Relaxed point defects in Pr3BiO4Br4 (P4mm)

Each is one defect in a periodic cell, named by the atoms that it adds and removes. Nearby atoms may have rearranged, and its site needn't be the most stable one. Unless it was free, the lattice is the bulk crystal's, which may come from another functional.

Br in place of one Bi atom (Bi3Br17O16Pr12, charge +1, atomic moments summing to 0.8 μB), loosely relaxed in r2SCAN+rVV10:
48
Lattice="5.7247 5.7247 -7.5941 5.7247 -5.7247 -7.5941 -5.7247 5.7247 -7.5941" pbc="T T T"
Br 2.862 2.867 -18.95
Br 5.723 5.721 -18.938
Br 5.708 2.863 -16.771
Br 2.862 5.712 -16.751
Pr 5.711 5.716 -15.347
Br 2.862 2.864 -14.478
O 7.137 1.439 -14.022
O 1.52 1.519 -14.001
O 4.204 1.52 -14.001
O 1.52 4.209 -14.001
O 4.204 4.209 -14.001
O 7.136 4.29 -14.022
O 1.44 7.136 -14.015
O 4.284 7.136 -14.015
Pr 8.587 -0.025 -12.821
Pr -0.032 8.589 -12.82
Pr 2.862 -0.073 -12.701
Pr -0.078 2.864 -12.709
Pr 5.803 2.864 -12.709
Pr 2.862 5.803 -12.701
Br 2.861 -2.858 -11.34
Br 5.727 -0.004 -11.344
Br -2.863 2.866 -11.348
Br 2.862 2.864 -11.28
Br -0.003 5.729 -11.344
Br 5.741 -2.862 -9.178
Br 2.862 -0.029 -9.196
Br -0.043 2.863 -9.22
Br 5.766 2.862 -9.22
Br -2.863 5.746 -9.157
Br 2.862 5.764 -9.195
Pr 5.738 -0.009 -7.753
Pr -0.014 5.738 -7.754
Bi 2.862 2.865 -7.586
Bi 2.862 -2.86 -7.536
Bi -2.863 2.865 -7.52
O 1.442 1.443 -6.497
O 4.282 1.443 -6.497
O 1.442 4.286 -6.497
O 4.282 4.286 -6.497
O 4.312 -4.285 -6.428
O 4.312 -1.435 -6.429
O -4.285 4.318 -6.421
O -1.44 4.318 -6.422
Pr 2.862 0.03 -5.227
Pr 0.031 2.864 -5.226
Br 0.002 0.004 -3.749
Pr 0.013 0.013 -0.159

Br in place of one Bi atom (Bi3Br17O16Pr12, charge -1, atomic moments summing to 0.8 μB), loosely relaxed in r2SCAN+rVV10:
48
Lattice="5.7247 5.7247 -7.5941 5.7247 -5.7247 -7.5941 -5.7247 5.7247 -7.5941" pbc="T T T"
Br 8.494 2.857 -18.961
Br 2.89 2.85 -18.918
Br 5.711 5.685 -18.906
Br 2.905 5.792 -16.774
Br 5.686 2.846 -16.707
Pr 5.72 5.711 -15.255
Pr 5.705 0.036 -15.218
Bi 8.58 2.851 -15.127
Br 2.535 2.987 -15.106
O 1.512 4.187 -14.177
O 1.44 7.096 -14.08
O 1.435 9.977 -14.061
O 9.988 1.439 -14.018
O 7.231 1.45 -13.999
O 1.282 1.318 -13.908
O 4.471 1.257 -13.801
O 4.485 4.506 -13.814
Pr 2.899 0.01 -12.795
Pr 8.59 -0.001 -12.755
Pr -0.059 2.821 -12.751
Pr 5.701 2.871 -12.804
Pr 2.95 5.75 -12.777
Pr 0.006 8.567 -12.848
Br 2.808 2.891 -11.382
Br 0.026 5.71 -11.394
Br -2.841 2.919 -11.327
Br 5.78 -0.037 -11.226
Br 5.53 -2.869 -9.263
Br 2.845 0.026 -9.211
Br 0 2.875 -9.206
Br 5.702 2.872 -9.245
Br 2.837 5.72 -9.18
Br -2.816 5.791 -9.089
Pr 5.694 0.022 -7.829
Pr 5.705 5.719 -7.741
Bi -2.841 2.866 -7.525
Bi 2.825 2.883 -7.524
O 4.354 -1.432 -6.463
O 4.281 1.439 -6.503
O 4.267 4.284 -6.452
O 1.523 -1.436 -6.434
O -1.441 1.504 -6.411
O 1.449 1.459 -6.413
O -1.447 4.23 -6.405
O 1.447 4.28 -6.388
Pr 2.891 0.002 -5.222
Pr 0.003 2.868 -5.135
Br 0.085 0.043 -3.64

Br in place of one Bi atom (Bi3Br17O16Pr12, charge -3, atomic moments summing to 0.8 μB), relaxed in r2SCAN+rVV10:
48
Lattice="5.7247 5.7247 -7.5941 5.7247 -5.7247 -7.5941 -5.7247 5.7247 -7.5941" pbc="T T T"
Br 5.641 5.644 -18.812
Br 5.972 2.849 -16.794
Br 2.861 5.845 -16.741
Br 2.867 2.816 -15.693
Pr 5.694 5.672 -15.289
Pr 5.694 0.064 -15.245
O 1.446 7.208 -14.059
O 7.212 1.453 -14.005
O 9.961 1.452 -13.999
O 1.447 9.964 -14.039
O 1.247 4.474 -13.835
O 4.479 4.477 -13.833
O 1.217 1.215 -13.746
O 4.507 1.216 -13.749
Pr 2.864 0.032 -12.778
Pr 8.582 0.013 -12.776
Pr 0.042 2.874 -12.79
Pr 5.683 2.873 -12.793
Pr 2.863 5.682 -12.834
Pr 0.015 8.583 -12.803
Br 2.863 8.571 -11.41
Br -2.863 2.891 -11.343
Br 2.862 2.88 -11.337
Br -0.07 5.795 -11.259
Br 5.806 -0.083 -11.218
Br 5.475 -2.877 -9.193
Br 2.866 0.028 -9.203
Br 0.019 2.875 -9.227
Br 5.705 2.874 -9.228
Br 2.863 5.71 -9.175
Br -2.862 5.679 -9.133
Pr 5.755 -0.054 -7.694
Pr 5.753 -5.662 -7.649
Bi 2.863 -2.863 -7.531
Bi -2.865 2.868 -7.536
Bi 2.863 2.878 -7.517
O 1.439 1.448 -6.465
O 4.285 1.447 -6.464
O -1.446 1.484 -6.468
O -1.45 4.24 -6.451
O 1.482 -1.436 -6.435
O 4.242 -1.437 -6.433
O 1.441 4.293 -6.442
O 4.28 4.292 -6.436
Pr 2.862 0.002 -5.221
Pr -0.016 2.863 -5.211
Br 2.858 2.86 -3.837
Br 0.068 0.074 -3.666

Pr in place of one O atom (Bi4Br16O15Pr13, charge +1), relaxed in r2SCAN+rVV10:
48
Lattice="5.7247 5.7247 -7.5941 5.7247 -5.7247 -7.5941 -5.7247 5.7247 -7.5941" pbc="T T T"
Br 2.916 2.929 -18.918
Br 2.748 8.466 -18.803
Br 6.3 2.945 -16.871
Br 2.634 5.586 -16.603
Bi 3.404 2.745 -15.57
Pr 5.763 5.66 -15.288
Bi 2.83 8.57 -15.107
Pr 0.406 2.888 -14.999
O 4.415 1.354 -14.106
O 7.265 1.45 -14.066
O 4.335 4.22 -14.091
O 4.276 7.13 -14.107
O 1.396 10.049 -14.049
O 1.438 7.267 -13.901
O 1.176 4.448 -13.608
Pr 2.868 0.066 -12.949
Pr 8.617 0.009 -12.788
Pr 5.731 2.79 -12.795
Pr 2.894 5.671 -12.817
Pr 0.027 8.672 -12.618
Pr -0.133 2.982 -12.096
Br 2.9 -2.726 -11.531
Br 5.703 -0.011 -11.419
Br 2.851 2.759 -11.365
Br 5.698 5.46 -11.434
Br -0.005 0.035 -11.218
Br -0.086 5.851 -11.078
Br 5.612 -3.203 -9.987
Br 2.891 5.691 -9.25
Br 5.671 2.76 -9.2
Br -3.004 5.666 -9.196
Br 2.966 0 -9.072
Br -0.01 2.844 -9.126
Pr 5.603 5.456 -7.786
Pr 0.085 5.732 -7.796
Bi 2.868 -2.817 -7.486
Pr 5.631 0.264 -7.487
Bi 2.851 2.822 -7.47
O -1.455 4.294 -6.58
O 1.467 4.3 -6.489
O 4.441 -4.301 -6.365
O 1.494 -1.483 -6.397
O 1.442 1.406 -6.422
O 4.262 4.241 -6.384
O 4.301 -1.449 -6.203
O 4.225 1.525 -6.228
Pr -0.031 2.888 -5.326
Pr 2.819 0.006 -5.07

Pr in place of one O atom (Bi4Br16O15Pr13, charge +3), loosely relaxed in r2SCAN+rVV10:
48
Lattice="5.7247 5.7247 -7.5941 5.7247 -5.7247 -7.5941 -5.7247 5.7247 -7.5941" pbc="T T T"
Br 2.958 3.07 -18.972
Br 5.729 2.927 -16.716
Br 2.673 5.687 -16.567
Bi 8.206 2.967 -15.49
Bi 3.102 2.75 -15.376
Pr 5.654 5.731 -15.271
Bi 2.873 8.564 -15.053
Pr -0.006 6.062 -14.97
O 7.243 1.442 -14.205
O 4.26 1.349 -14.13
O 4.219 4.192 -14.071
O 7.152 4.264 -14.113
O 4.263 7.143 -13.997
O -0.773 1.273 -13.922
O 1.464 7.323 -13.814
O 1.212 4.365 -13.68
Pr 8.72 0.057 -12.961
Pr 5.727 2.754 -12.876
Pr 2.954 -0.054 -12.739
Pr 2.875 5.666 -12.727
Pr 0.011 8.755 -12.611
Pr -0.067 3.126 -12.01
Br 5.807 -0.035 -11.456
Br 5.705 5.335 -11.46
Br 2.855 -2.779 -11.333
Br 2.861 2.738 -11.346
Br 8.526 2.737 -11.323
Br 0.057 0.089 -11.159
Br 0.004 5.922 -11.074
Br 5.848 -3.427 -10.014
Br 5.724 2.677 -9.253
Br -2.885 5.666 -9.226
Br 2.934 5.717 -9.216
Br 3.058 -0.034 -9.078
Br -0.023 2.856 -9.073
Pr 5.75 5.322 -7.976
Pr 0.027 5.658 -7.778
Pr 5.616 -2.758 -7.463
Bi 2.872 2.82 -7.509
O -1.435 4.268 -6.47
O 1.508 4.293 -6.523
O 4.334 4.251 -6.518
O 1.447 1.409 -6.445
O -4.263 4.403 -6.412
O 4.242 1.565 -6.221
O 4.354 -1.354 -6.113
Pr 0.047 2.888 -5.291
Pr 2.803 -0.007 -5.11

Pr in place of one O atom (Bi4Br16O15Pr13, charge +5), loosely relaxed in r2SCAN+rVV10:
48
Lattice="5.7247 5.7247 -7.5941 5.7247 -5.7247 -7.5941 -5.7247 5.7247 -7.5941" pbc="T T T"
Br 2.96 2.997 -18.94
Br 5.998 2.978 -16.939
Br 2.887 5.81 -16.753
Bi 3.596 3.192 -15.854
Pr 1.314 1.835 -14.43
O 4.034 1.483 -14.154
O 4.359 4.336 -14.223
O 7.22 1.473 -14.039
O 1.416 7.19 -14.03
O 1.268 4.023 -13.943
Pr 8.678 0.027 -12.883
Pr 5.67 2.841 -12.861
Pr 2.823 5.658 -12.907
Pr -0.003 8.677 -12.862
Pr 3.026 -0.26 -12.437
Pr -0.382 3.153 -12.103
Br 2.66 2.684 -11.506
Br 5.839 -0.045 -11.375
Br 5.576 5.607 -11.389
Br 0.054 0.118 -11.3
Br 2.854 8.459 -11.312
Br 8.34 2.865 -11.212
Br -0.077 5.929 -11.233
Br 5.766 -2.958 -9.265
Br 5.551 2.575 -9.315
Br 2.946 -0.102 -9.159
Br 2.711 5.682 -9.219
Br -3.043 5.874 -9.159
Br -0.12 2.97 -9.102
Pr 5.451 5.205 -8.256
Pr 0.114 0.142 -7.721
Pr 5.635 -0.051 -7.558
Pr -0.013 5.688 -7.605
Bi 2.794 2.809 -7.527
Bi -2.825 2.877 -7.47
Bi 2.938 -2.757 -7.405
O 4.252 4.254 -6.582
O 1.441 -1.421 -6.435
O -1.457 1.464 -6.437
O 1.423 1.471 -6.365
O 4.227 1.464 -6.391
O 1.455 4.272 -6.409
O -4.332 4.654 -6.448
O 4.76 -4.196 -6.343
O -1.453 4.253 -6.336
O 4.201 -1.404 -6.176
Pr 2.771 0.085 -5.068
Pr 0.018 2.852 -5.111

Pr in place of one O atom (Bi4Br16O15Pr13, charge -1, atomic moments summing to 1.3 μB), loosely relaxed in r2SCAN+rVV10:
48
Lattice="5.7247 5.7247 -7.5941 5.7247 -5.7247 -7.5941 -5.7247 5.7247 -7.5941" pbc="T T T"
Br 5.79 5.657 -18.772
Br 6.38 2.782 -16.835
Br 2.762 5.796 -16.813
Bi 3.43 2.969 -15.651
Pr 5.755 5.685 -15.333
Pr -0.024 5.772 -15.154
Bi 2.815 8.556 -15.104
Pr 0.464 2.557 -15.035
O 4.387 1.483 -14.239
O 4.262 4.339 -14.065
O 4.254 7.144 -14.111
O 7.255 1.359 -14.008
O 1.448 7.164 -13.957
O 1.389 9.947 -13.99
O 1.193 4.348 -13.625
Pr 2.816 0.138 -13.055
Pr 5.736 2.901 -12.877
Pr 2.842 5.656 -12.771
Pr 8.564 -0.024 -12.639
Pr 0.044 8.545 -12.625
Pr -0.117 2.938 -12.157
Br 5.591 0.256 -11.585
Br 2.88 2.745 -11.377
Br 5.666 5.729 -11.296
Br -2.734 8.507 -11.33
Br 8.444 2.913 -11.217
Br -0.156 5.787 -11.077
Br 5.803 -2.354 -10.022
Br 5.682 2.731 -9.18
Br 2.82 5.532 -9.239
Br 2.954 -0.044 -9.067
Br 0.01 2.841 -9.124
Br -3.139 5.842 -9.027
Pr 5.506 5.353 -7.687
Pr 0.107 5.731 -7.725
Bi 3.038 -3.01 -7.53
Bi 2.869 2.788 -7.438
O -1.465 4.305 -6.583
O 1.342 -1.33 -6.368
O 1.433 1.438 -6.425
O 1.47 4.268 -6.418
O 4.345 -1.55 -6.294
O 4.284 1.411 -6.311
O 4.208 4.16 -6.241
O 4.404 -4.388 -6.141
Pr -0.061 2.877 -5.304
Pr 2.812 -0.057 -5.182
Br -2.786 2.888 -3.919

Pr in place of one O atom (Bi4Br16O15Pr13, charge +2, atomic moments summing to 0.7 μB), relaxed in r2SCAN+rVV10:
48
Lattice="5.7247 5.7247 -7.5941 5.7247 -5.7247 -7.5941 -5.7247 5.7247 -7.5941" pbc="T T T"
Br 2.957 2.976 -18.917
Br 2.762 8.468 -18.812
Br 6.126 2.96 -16.806
Br 2.642 5.58 -16.571
Bi 3.314 2.674 -15.446
Pr 5.718 5.68 -15.275
Pr 0.28 2.929 -15.081
Pr -0.087 6.014 -15.064
Bi 2.839 8.562 -15.099
O 4.406 1.33 -14.087
O 7.293 1.461 -14.084
O 4.293 4.181 -14.079
O 4.261 7.126 -14.076
O 7.185 4.256 -14.002
O 1.437 7.289 -13.885
O 1.146 4.434 -13.61
Pr 2.929 -0.013 -12.855
Pr 8.685 0.026 -12.847
Pr 5.739 2.774 -12.779
Pr 2.871 5.668 -12.796
Pr 0.02 8.709 -12.632
Pr -0.146 3.08 -12.072
Br 2.86 -2.75 -11.452
Br 5.75 -0.031 -11.426
Br 2.834 2.741 -11.38
Br 5.69 5.418 -11.437
Br 0.033 0.086 -11.239
Br -0.076 5.893 -11.071
Br 5.661 -3.262 -10.046
Br 2.896 5.698 -9.251
Br 5.678 2.729 -9.227
Br -2.956 5.642 -9.221
Br 2.968 -0.015 -9.08
Br -0.014 2.85 -9.108
Pr 5.656 5.421 -7.883
Pr 0.1 5.701 -7.785
Bi 2.777 -2.756 -7.55
Bi 2.858 2.826 -7.49
O -1.445 4.28 -6.549
O 1.493 4.301 -6.494
O -4.301 4.369 -6.451
O 4.624 -4.305 -6.378
O 1.442 1.405 -6.432
O 4.293 4.249 -6.447
O 4.268 -1.463 -6.203
O 4.22 1.535 -6.227
Pr -0.007 2.882 -5.335
Pr 2.801 0.024 -5.072

Pr in place of one O atom (Bi4Br16O15Pr13, charge +4, atomic moments summing to 0.8 μB), loosely relaxed in r2SCAN+rVV10:
48
Lattice="5.7247 5.7247 -7.5941 5.7247 -5.7247 -7.5941 -5.7247 5.7247 -7.5941" pbc="T T T"
Br 5.673 5.704 -18.845
Br 6.151 2.572 -16.894
Br 2.568 6.21 -16.852
Bi 3.766 3.806 -16.777
Pr 2.419 2.437 -14.488
O 4.103 4.132 -14.361
O 7.091 4.262 -14.076
O 4.231 7.126 -14.066
O 7.169 1.447 -14.012
O 1.416 7.204 -14.002
O 4.21 1.218 -13.78
O 1.189 4.231 -13.796
Pr 8.565 0.016 -12.836
Pr 5.672 2.824 -12.836
Pr 2.793 5.697 -12.841
Pr -0.014 8.596 -12.827
Pr 2.99 -0.309 -12.364
Pr -0.34 3.011 -12.382
Br 2.658 2.693 -11.452
Br 5.615 5.643 -11.366
Br 5.78 -0.133 -11.261
Br 8.372 2.997 -11.268
Br -0.161 5.794 -11.281
Br 2.967 8.403 -11.26
Br 2.862 -0.081 -9.164
Br 5.575 2.805 -9.202
Br -0.13 2.897 -9.179
Br 2.775 5.602 -9.183
Br 5.908 -2.954 -9.029
Br -2.963 5.935 -9.023
Pr 5.509 5.537 -7.873
Pr 0.08 0.118 -7.671
Pr 5.609 -0.026 -7.594
Pr -0.054 5.636 -7.592
Bi 2.899 -2.866 -7.471
Bi 2.822 2.848 -7.545
Bi -2.894 2.94 -7.452
O 4.221 4.247 -6.466
O 4.459 -4.294 -6.351
O 1.415 1.444 -6.4
O 4.213 1.441 -6.406
O 1.414 4.245 -6.403
O 4.159 -1.458 -6.319
O -1.483 4.191 -6.303
O -4.32 4.502 -6.336
Pr 2.759 -0.02 -5.155
Pr -0.043 2.79 -5.14
Br 2.819 2.849 -3.957

Pr in place of one O atom (Bi4Br16O15Pr13, charge -2, atomic moments summing to 0.7 μB), loosely relaxed in r2SCAN+rVV10:
48
Lattice="5.7247 5.7247 -7.5941 5.7247 -5.7247 -7.5941 -5.7247 5.7247 -7.5941" pbc="T T T"
Br 2.804 6.001 -16.97
Br 6.329 2.761 -16.846
Bi 3.352 3.159 -15.654
Pr 5.716 5.674 -15.342
Pr 0.072 5.695 -15.188
Pr 0.483 2.482 -15.101
Bi 2.812 8.556 -15.087
O 4.434 1.5 -14.223
O 4.252 7.14 -14.098
O 7.296 1.363 -14.023
O 4.252 4.373 -13.982
O 7.046 4.392 -14.003
O 1.376 9.917 -13.966
O 1.468 7.12 -13.949
O 1.172 4.309 -13.473
Pr 2.822 0.177 -13.117
Pr 5.741 2.902 -12.89
Pr 2.832 5.648 -12.702
Pr 8.564 -0.021 -12.622
Pr 0.04 8.508 -12.621
Pr -0.114 2.926 -12.178
Br 5.608 0.268 -11.6
Br 2.906 2.698 -11.34
Br 5.686 5.747 -11.296
Br -2.743 8.456 -11.311
Br 0.102 -0.094 -11.188
Br -0.255 5.771 -11.036
Br 5.805 -2.319 -10.009
Br 2.8 5.496 -9.276
Br 5.7 2.702 -9.175
Br 0.014 2.824 -9.125
Br 2.969 -0.06 -9.039
Br -3.234 5.886 -8.905
Pr 5.473 5.318 -7.663
Pr 0.098 5.752 -7.709
Bi 3.07 -3.051 -7.576
Bi 2.887 2.781 -7.436
O -1.455 4.3 -6.587
O 4.368 -1.576 -6.376
O 1.434 1.439 -6.448
O 1.475 4.271 -6.418
O 4.319 1.397 -6.343
O 4.184 4.14 -6.183
O 4.393 -4.37 -6.108
Pr 2.834 -0.076 -5.276
Pr -0.052 2.877 -5.314
Br -2.789 2.881 -3.901
Br 2.701 -2.683 -3.656

Pr in place of one Br atom (Bi4Br15O16Pr13, charge +2), loosely relaxed in r2SCAN+rVV10:
48
Lattice="5.7247 5.7247 -7.5941 5.7247 -5.7247 -7.5941 -5.7247 5.7247 -7.5941" pbc="T T T"
Br 2.866 2.858 -18.934
Br 5.735 2.859 -16.853
Br 2.864 5.723 -16.825
Pr 5.719 5.712 -15.291
Bi 2.864 2.86 -15.196
Bi 8.588 2.86 -15.153
O 1.449 1.444 -14.092
O 4.277 1.444 -14.092
O 7.201 1.445 -14.077
O 9.975 1.446 -14.078
O 1.45 4.275 -14.093
O 4.278 4.275 -14.094
O 1.452 7.196 -14.095
O 1.452 9.971 -14.094
Pr 2.864 -0.031 -12.916
Pr -0.019 2.86 -12.907
Pr 5.746 2.86 -12.907
Pr 2.864 5.75 -12.916
Pr 8.589 0.064 -12.698
Pr 0.071 8.584 -12.712
Br 2.865 -2.864 -11.339
Br 0.094 0.083 -11.327
Br 5.634 0.084 -11.327
Br -2.861 2.861 -11.333
Br 0.093 5.636 -11.333
Br 5.635 5.636 -11.331
Pr 2.863 2.86 -10.151
Br 5.717 -2.866 -9.259
Br 0.099 2.859 -9.252
Br 5.629 2.859 -9.253
Br 2.864 0.104 -9.213
Br 2.865 5.618 -9.214
Br -2.861 5.725 -9.23
Pr 5.734 -0.013 -7.698
Pr -0.006 5.733 -7.696
Bi -2.861 2.86 -7.584
Bi 2.865 2.861 -7.024
O 1.476 -1.449 -6.484
O 4.251 -1.449 -6.485
O -1.448 1.473 -6.5
O -1.449 4.247 -6.5
O 1.355 1.351 -6.29
O 4.373 1.35 -6.29
O 1.355 4.371 -6.288
O 4.375 4.372 -6.288
Pr 2.864 -0.067 -5.106
Pr -0.067 2.86 -5.117
Pr 0.008 0.008 -0.103

Pr in place of one Br atom (Bi4Br15O16Pr13, charge +4), loosely relaxed in r2SCAN+rVV10:
48
Lattice="5.7247 5.7247 -7.5941 5.7247 -5.7247 -7.5941 -5.7247 5.7247 -7.5941" pbc="T T T"
Br 2.865 5.794 -16.925
Br 5.841 2.849 -16.821
Pr 0.274 5.864 -15.273
Pr 5.454 5.863 -15.273
Bi 2.864 2.874 -15.173
Bi 8.587 2.266 -14.968
O 1.416 1.508 -14.087
O 4.311 1.507 -14.086
O 1.488 4.307 -14.015
O 4.239 4.308 -14.015
O 1.416 10.009 -13.998
O 1.507 7.214 -13.917
O 4.219 7.214 -13.917
O 7.116 1.295 -13.832
O 10.06 1.296 -13.833
Pr 2.863 0.069 -12.938
Pr 0.053 2.918 -12.802
Pr 5.673 2.918 -12.801
Pr 2.863 5.718 -12.665
Pr -0.02 8.567 -12.74
Pr 8.589 -0.143 -12.534
Br -0.067 5.705 -11.41
Br 2.862 -2.774 -11.32
Br 2.862 2.815 -11.281
Br -2.862 8.469 -11.293
Br 0.422 0.045 -11.016
Br 5.307 0.043 -11.02
Br 5.608 -2.875 -9.226
Br -0.065 2.934 -9.216
Br 5.791 2.935 -9.216
Br 2.864 5.702 -9.181
Br -2.863 5.705 -9.112
Pr 2.866 -0.986 -8.927
Pr -0.043 5.656 -7.721
Pr 5.769 5.657 -7.721
Bi -2.862 2.929 -7.497
Bi 2.863 2.986 -7.493
O 1.532 -1.295 -6.941
O 4.195 -1.295 -6.942
O 1.444 1.462 -6.579
O 4.283 1.462 -6.579
O -1.416 4.284 -6.404
O 1.456 4.302 -6.321
O 4.271 4.302 -6.322
Pr 2.864 0.015 -5.355
Pr 0.022 2.841 -5.145
Br 2.864 -2.741 -3.937
Br 0.07 -0.021 -3.815

Pr in place of one Br atom (Bi4Br15O16Pr13, charge -2), loosely relaxed in r2SCAN+rVV10:
48
Lattice="5.7247 5.7247 -7.5941 5.7247 -5.7247 -7.5941 -5.7247 5.7247 -7.5941" pbc="T T T"
Br 2.792 2.92 -18.881
Br 2.795 8.505 -18.878
Br 5.683 2.868 -16.801
Br 2.855 5.713 -16.706
Pr 5.725 5.711 -15.258
Bi 2.844 2.917 -15.141
Bi 2.843 8.507 -15.141
Pr -0.008 5.711 -14.962
O 1.395 1.489 -14.163
O 4.248 1.481 -14.154
O 1.395 9.935 -14.16
O 7.004 1.356 -14.005
O 4.262 4.271 -13.989
O 4.26 7.152 -13.989
O 1.504 4.228 -13.874
O 7.111 4.334 -13.91
O 1.503 7.196 -13.876
Pr 2.801 -0.012 -13.144
Pr 8.547 -0.014 -12.942
Pr 5.751 2.784 -12.843
Pr -0.043 2.758 -12.718
Pr 2.905 5.713 -12.689
Pr -0.045 8.663 -12.719
Br 5.833 -0.015 -11.405
Br 2.873 -2.732 -11.328
Br 2.876 2.71 -11.327
Br 0.032 5.706 -11.233
Br 5.69 5.708 -11.246
Br 0.36 -0.017 -11.104
Pr 3.391 -0.013 -9.945
Br 5.625 -2.663 -9.181
Br 5.622 2.633 -9.183
Br -0.04 2.828 -9.202
Br -2.911 5.716 -9.215
Br 2.866 5.709 -9.226
Bi 2.83 -2.289 -7.775
Bi 2.832 2.266 -7.773
Pr 0.061 5.712 -7.767
Pr 5.588 5.713 -7.7
O -1.478 4.218 -6.56
O 1.277 4.343 -6.409
O 4.439 -4.398 -6.268
O 1.388 1.363 -6.317
O 4.438 4.37 -6.271
O 4.293 -1.424 -6.181
O 4.294 1.394 -6.179
Pr 0.025 2.912 -5.249
Pr 2.832 -0.014 -4.992

Pr in place of one Br atom (Bi4Br15O16Pr13, charge -4), loosely relaxed in r2SCAN+rVV10:
48
Lattice="5.7247 5.7247 -7.5941 5.7247 -5.7247 -7.5941 -5.7247 5.7247 -7.5941" pbc="T T T"
Br 2.82 8.446 -18.91
Br 5.41 2.806 -16.868
Br 2.853 5.705 -16.674
Bi 2.835 8.51 -15.159
Bi 2.848 2.921 -15.135
O 1.447 1.458 -14.096
O 4.27 1.47 -14.114
O 1.446 9.954 -14.09
O 7.001 1.361 -13.962
O 4.281 4.254 -13.97
O 4.259 7.172 -14.002
O 1.498 4.232 -13.903
O 1.466 7.175 -13.942
Pr 2.858 -0.01 -13.104
Pr 8.559 -0.004 -12.949
Pr 5.781 2.806 -12.806
Pr 2.888 5.721 -12.761
Pr -0.059 8.629 -12.751
Pr -0.04 2.789 -12.711
Br 2.925 -2.846 -11.298
Br 8.499 -2.742 -11.345
Br 5.659 5.729 -11.292
Br 5.721 -0.013 -11.232
Br 2.899 2.727 -11.244
Br 0.139 5.739 -11.164
Br 0.192 -0.032 -11.118
Pr 3.004 -0.077 -10.021
Br 5.856 -2.89 -9.185
Br -0.233 2.888 -9.245
Br 5.905 2.937 -9.222
Br -2.888 5.722 -9.235
Br 2.905 5.703 -9.178
Bi 2.714 -2.2 -7.962
Bi 2.839 2.104 -8.003
Pr 0.085 5.728 -7.755
Pr 0.093 -0.008 -7.661
Pr 5.609 5.721 -7.668
Pr 5.582 -0.035 -7.466
O -1.46 4.246 -6.551
O 1.282 4.379 -6.388
O 4.447 -4.385 -6.256
O 1.443 -1.402 -6.267
O 1.417 1.342 -6.27
O 4.442 4.374 -6.268
O 4.321 1.37 -6.133
O 4.41 -1.339 -6.022
Pr 0.063 2.901 -5.274
Pr 2.873 -0.011 -4.976

Pr in place of one Br atom (Bi4Br15O16Pr13, charge +3, atomic moments summing to 0.5 μB), loosely relaxed in r2SCAN+rVV10:
48
Lattice="5.7247 5.7247 -7.5941 5.7247 -5.7247 -7.5941 -5.7247 5.7247 -7.5941" pbc="T T T"
Br 2.866 2.857 -18.926
Br 5.732 2.86 -16.826
Br 2.864 5.723 -16.806
Pr 5.714 5.708 -15.288
Bi 2.864 2.86 -15.172
O 7.209 1.433 -14.084
O 9.968 1.433 -14.083
O 1.439 7.205 -14.1
O 1.439 9.963 -14.099
O 1.455 1.448 -14.043
O 4.273 1.448 -14.041
O 1.454 4.272 -14.044
O 4.274 4.272 -14.044
Pr 2.864 -0.078 -12.918
Pr -0.066 2.86 -12.912
Pr 5.794 2.861 -12.911
Pr 2.864 5.796 -12.919
Pr 8.589 0.05 -12.683
Pr 0.057 8.583 -12.694
Br 2.864 -2.864 -11.33
Br 0.088 0.077 -11.342
Br 5.639 0.078 -11.34
Br -2.86 2.86 -11.32
Br 0.089 5.64 -11.34
Br 5.639 5.641 -11.341
Pr 2.864 2.863 -10.228
Br 0.134 2.86 -9.279
Br 5.594 2.861 -9.28
Br 5.721 -2.866 -9.232
Br 2.863 0.143 -9.236
Br 2.864 5.582 -9.233
Br -2.861 5.725 -9.21
Pr 5.739 -0.018 -7.695
Pr -0.011 5.738 -7.692
Bi 2.864 -2.865 -7.577
Bi -2.861 2.86 -7.6
Bi 2.864 2.86 -7.084
O 1.485 -1.437 -6.49
O 4.244 -1.437 -6.49
O -1.436 1.48 -6.506
O -1.436 4.239 -6.505
O 1.407 1.401 -6.304
O 4.321 1.401 -6.304
O 1.406 4.319 -6.303
O 4.321 4.319 -6.303
Pr 2.864 -0.055 -5.089
Pr -0.054 2.859 -5.101
Pr 0.013 0.012 -0.099

Pr in place of one Br atom (Bi4Br15O16Pr13, charge +1, atomic moments summing to 1.4 μB), loosely relaxed in r2SCAN+rVV10:
48
Lattice="5.7247 5.7247 -7.5941 5.7247 -5.7247 -7.5941 -5.7247 5.7247 -7.5941" pbc="T T T"
Br 2.863 2.86 -18.922
Br 8.588 2.858 -18.944
Br 5.743 2.858 -16.817
Br 2.863 5.734 -16.8
Pr 5.722 5.716 -15.287
Bi 2.864 2.86 -15.177
O 1.449 1.445 -14.076
O 4.278 1.445 -14.075
O 7.191 1.425 -14.053
O 9.986 1.425 -14.053
O 1.449 4.274 -14.076
O 4.279 4.275 -14.079
O 1.432 7.188 -14.065
O 1.433 9.981 -14.063
Pr 2.863 -0.005 -12.846
Pr 0.002 2.859 -12.834
Pr 5.725 2.86 -12.835
Pr 2.865 5.725 -12.849
Pr 8.589 0.036 -12.711
Pr 0.045 8.585 -12.718
Br 0.023 0.013 -11.342
Br 5.704 0.014 -11.342
Br -2.859 2.86 -11.348
Br 0.024 5.703 -11.342
Br 5.704 5.703 -11.342
Pr 2.865 2.867 -10.328
Br 0.039 2.859 -9.275
Br 5.691 2.86 -9.277
Br 5.709 -2.866 -9.223
Br 2.863 0.045 -9.247
Br -2.861 5.714 -9.206
Br 2.864 5.683 -9.242
Pr 5.731 -0.009 -7.693
Pr -0.003 5.728 -7.692
Bi 2.864 -2.865 -7.519
Bi -2.861 2.861 -7.542
Bi 2.864 2.86 -7.214
O 1.467 -1.429 -6.46
O 4.262 -1.429 -6.46
O -1.429 1.464 -6.471
O -1.43 4.256 -6.469
O 1.427 1.422 -6.348
O 4.3 1.422 -6.348
O 1.426 4.298 -6.347
O 4.301 4.298 -6.347
Pr 2.864 -0.041 -5.118
Pr -0.042 2.859 -5.124
Pr 0.006 0.004 -0.097
